Relaxed point defects in Mg2GeSiN4 (Pmn21)

Each is one defect in a periodic cell, named by the atoms that it adds and removes. Nearby atoms may have rearranged, and its site needn't be the most stable one. Unless it was free, the lattice is the bulk crystal's, which may come from another functional.

One interstitial K atom (Ge8KMg16N32Si8, charge +1), loosely relaxed in r2SCAN:
65
Lattice="6.137 5.7014 -5.0826 6.137 -5.7014 -5.0826 -6.137 5.7014 -5.0826" pbc="T T T"
Mg 4.611 4.767 -12.716
N 4.535 6.774 -12.286
N 3.176 3.456 -12.197
N 6.146 3.746 -11.932
N 1.513 4.609 -10.358
Mg 1.599 6.737 -10.449
Ge 3.11 3.665 -10.333
Mg 1.55 0.934 -10.169
Mg 4.595 0.93 -10.154
Mg 10.763 0.926 -10.174
Si 6.132 3.781 -10.204
Mg 4.571 6.624 -10.189
Mg 7.671 1.012 -9.861
N 4.652 4.629 -9.742
N 0.031 2.145 -9.576
N 6.08 2.181 -9.556
N 0.029 7.814 -9.505
N 3.063 2.059 -9.421
N 9.288 2.082 -9.426
N 3.029 7.676 -9.373
K 0.447 5.43 -8.498
Mg 4.576 -0.977 -7.671
Mg 1.544 -0.944 -7.655
Si 3.054 1.946 -7.693
Si 9.226 1.948 -7.721
Ge 0.01 1.997 -7.701
Ge 6.088 2.005 -7.712
Mg 4.565 4.696 -7.656
Si 3.063 7.63 -7.621
Ge 0.005 7.797 -7.57
Mg 7.682 -1.061 -7.513
Mg -1.675 4.648 -7.533
N 7.722 1.052 -7.403
N 4.523 1.041 -7.234
N 1.595 1.062 -7.221
N -1.562 6.712 -7.165
N 4.512 6.696 -7.172
N 6.04 -2.172 -7.046
N 3.056 -2.139 -7.041
N -3.146 3.485 -6.943
N 3.104 3.498 -6.92
N 1.629 6.868 -6.924
N -0.021 3.623 -6.809
N 6.109 3.628 -6.847
Mg 1.674 4.798 -6.661
Si 6.13 -2.055 -5.353
Ge 3.06 -1.996 -5.188
Mg 4.602 0.929 -5.17
Mg 1.524 0.905 -5.14
Ge -3.101 3.658 -5.082
Si -0.05 3.651 -5.068
Si 6.145 3.723 -5.114
Ge 3.163 3.581 -5.018
N 4.682 -1.118 -4.733
N 1.474 -1.086 -4.626
N -4.678 4.612 -4.639
N -1.492 4.583 -4.648
N 1.483 4.555 -4.632
N 4.693 4.598 -4.606
N -0.012 2.038 -4.488
N 3.076 1.901 -4.333
Si 3.097 1.849 -2.603
Ge -0.015 1.852 -2.643
Mg 1.502 -1.004 -2.534
N 1.616 1.004 -2.092

One interstitial K atom (Ge8KMg16N32Si8, charge -1), loosely relaxed in r2SCAN:
65
Lattice="6.137 5.7014 -5.0826 6.137 -5.7014 -5.0826 -6.137 5.7014 -5.0826" pbc="T T T"
Mg 4.633 4.668 -12.791
N 4.568 6.806 -12.314
N 3.06 3.457 -12.114
N 6.142 3.681 -11.906
K 3.116 5.535 -10.763
Mg 1.459 0.858 -10.235
Mg 4.659 0.879 -10.223
Mg 7.659 1.001 -10.168
Mg 10.744 0.974 -10.163
Si 6.243 3.868 -10.167
Mg 1.314 6.85 -10.102
Ge 3.095 3.241 -9.938
N 0.043 2.171 -9.551
N 1.031 4.93 -9.564
N 6.082 2.201 -9.544
N 5.264 5.064 -9.546
N -0.133 7.946 -9.451
N 9.209 2.002 -9.43
N 3.067 7.766 -9.428
N 3.043 1.532 -9.285
Mg 7.639 -1.033 -7.701
Ge 0.04 2.001 -7.685
Ge 6.099 1.997 -7.679
Si 9.205 1.979 -7.713
Mg -1.516 4.706 -7.674
Mg 4.626 4.757 -7.679
Si 3.07 7.664 -7.684
Mg 1.533 -0.957 -7.611
Mg 4.611 -0.961 -7.626
Si 3.061 1.789 -7.57
Mg 1.523 4.756 -7.64
Ge -0.013 7.716 -7.615
N 7.712 1.093 -7.219
N -1.599 6.724 -7.207
N 1.609 6.808 -7.163
N 4.518 6.802 -7.152
N 3.076 -2.14 -7.058
N 1.551 1.03 -7.058
N 4.576 1.024 -7.074
N 3.072 3.476 -7.055
N -3.075 3.564 -6.998
N 6.128 -2.028 -6.825
N 0.002 3.645 -6.843
N 6.13 3.637 -6.84
Ge 3.096 -2.054 -5.191
Ge 3.065 3.671 -5.179
Si 6.071 -1.869 -5.087
Ge -3.076 3.742 -5.138
Si 0.041 3.801 -5.129
Si 6.094 3.772 -5.127
Mg 1.479 0.874 -4.977
Mg 4.611 0.885 -4.999
Mg -1.299 1.22 -5.044
N 1.644 -1.132 -4.651
N 1.505 4.688 -4.702
N 4.633 4.662 -4.693
N 4.558 -1.126 -4.641
N -4.709 4.602 -4.623
N -1.443 4.62 -4.637
N 3.056 2.013 -4.365
N 0.139 2.291 -4.357
Mg 1.5 -0.999 -2.61
Si 3.059 1.904 -2.629
Ge 0.001 2.01 -2.535
N 1.587 1.014 -2.131

One interstitial K atom (Ge8KMg16N32Si8, atomic moments summing to 0.8 μB), loosely relaxed in r2SCAN:
65
Lattice="6.137 5.7014 -5.0826 6.137 -5.7014 -5.0826 -6.137 5.7014 -5.0826" pbc="T T T"
Mg 4.656 4.666 -12.8
N 4.582 6.824 -12.339
N 3.038 3.472 -12.062
N 6.151 3.674 -11.913
K 3.131 5.644 -10.906
Mg 1.463 0.852 -10.209
Mg 4.627 0.917 -10.183
Mg 7.661 1.004 -10.183
Mg 10.724 0.96 -10.162
Si 6.228 3.821 -10.173
Ge 3.001 3.402 -10.025
Mg 1.331 6.736 -9.982
Mg 4.843 6.853 -10.032
N 0.01 2.122 -9.566
N 6.105 2.178 -9.552
N 1.291 4.636 -9.597
N 5.079 4.889 -9.565
N -0.119 7.898 -9.464
N 9.202 2.041 -9.441
N 3.072 7.75 -9.413
N 3.011 1.723 -9.333
Mg 7.613 -1.023 -7.729
Ge 0.036 2.006 -7.698
Ge 6.102 2.003 -7.688
Si 9.202 2.005 -7.726
Si 3.072 7.668 -7.671
Mg 1.542 -0.957 -7.603
Mg 4.604 -0.961 -7.633
Si 3.056 1.847 -7.604
Mg -1.532 4.727 -7.633
Mg 1.537 4.735 -7.573
Mg 4.624 4.749 -7.618
Ge -0.03 7.713 -7.612
N 7.695 1.099 -7.226
N -1.609 6.741 -7.173
N 1.597 6.788 -7.202
N 4.526 6.794 -7.164
N 1.569 1.047 -7.098
N 4.55 1.037 -7.127
N 3.08 -2.138 -7.026
N 3.08 3.497 -7.028
N -3.078 3.573 -6.997
N -0.006 3.649 -6.853
N 6.122 -2.027 -6.834
N 6.139 3.637 -6.84
Ge 3.112 -1.999 -5.164
Ge 3.069 3.687 -5.163
Si 6.091 -1.948 -5.1
Mg 4.572 0.93 -5.051
Ge -3.077 3.719 -5.135
Si 6.113 3.747 -5.127
Si 0.026 3.794 -5.137
Mg 1.532 0.928 -5.021
N 4.649 4.645 -4.684
N 1.497 4.688 -4.711
N 1.603 -1.086 -4.649
N 4.643 -1.082 -4.622
N -4.696 4.589 -4.612
N -1.456 4.625 -4.641
N 0.141 2.27 -4.363
N 3.063 2.042 -4.324
Mg 1.508 -0.988 -2.588
Si 3.055 1.905 -2.594
Ge 0.012 2.007 -2.527
N 1.588 1.021 -2.106
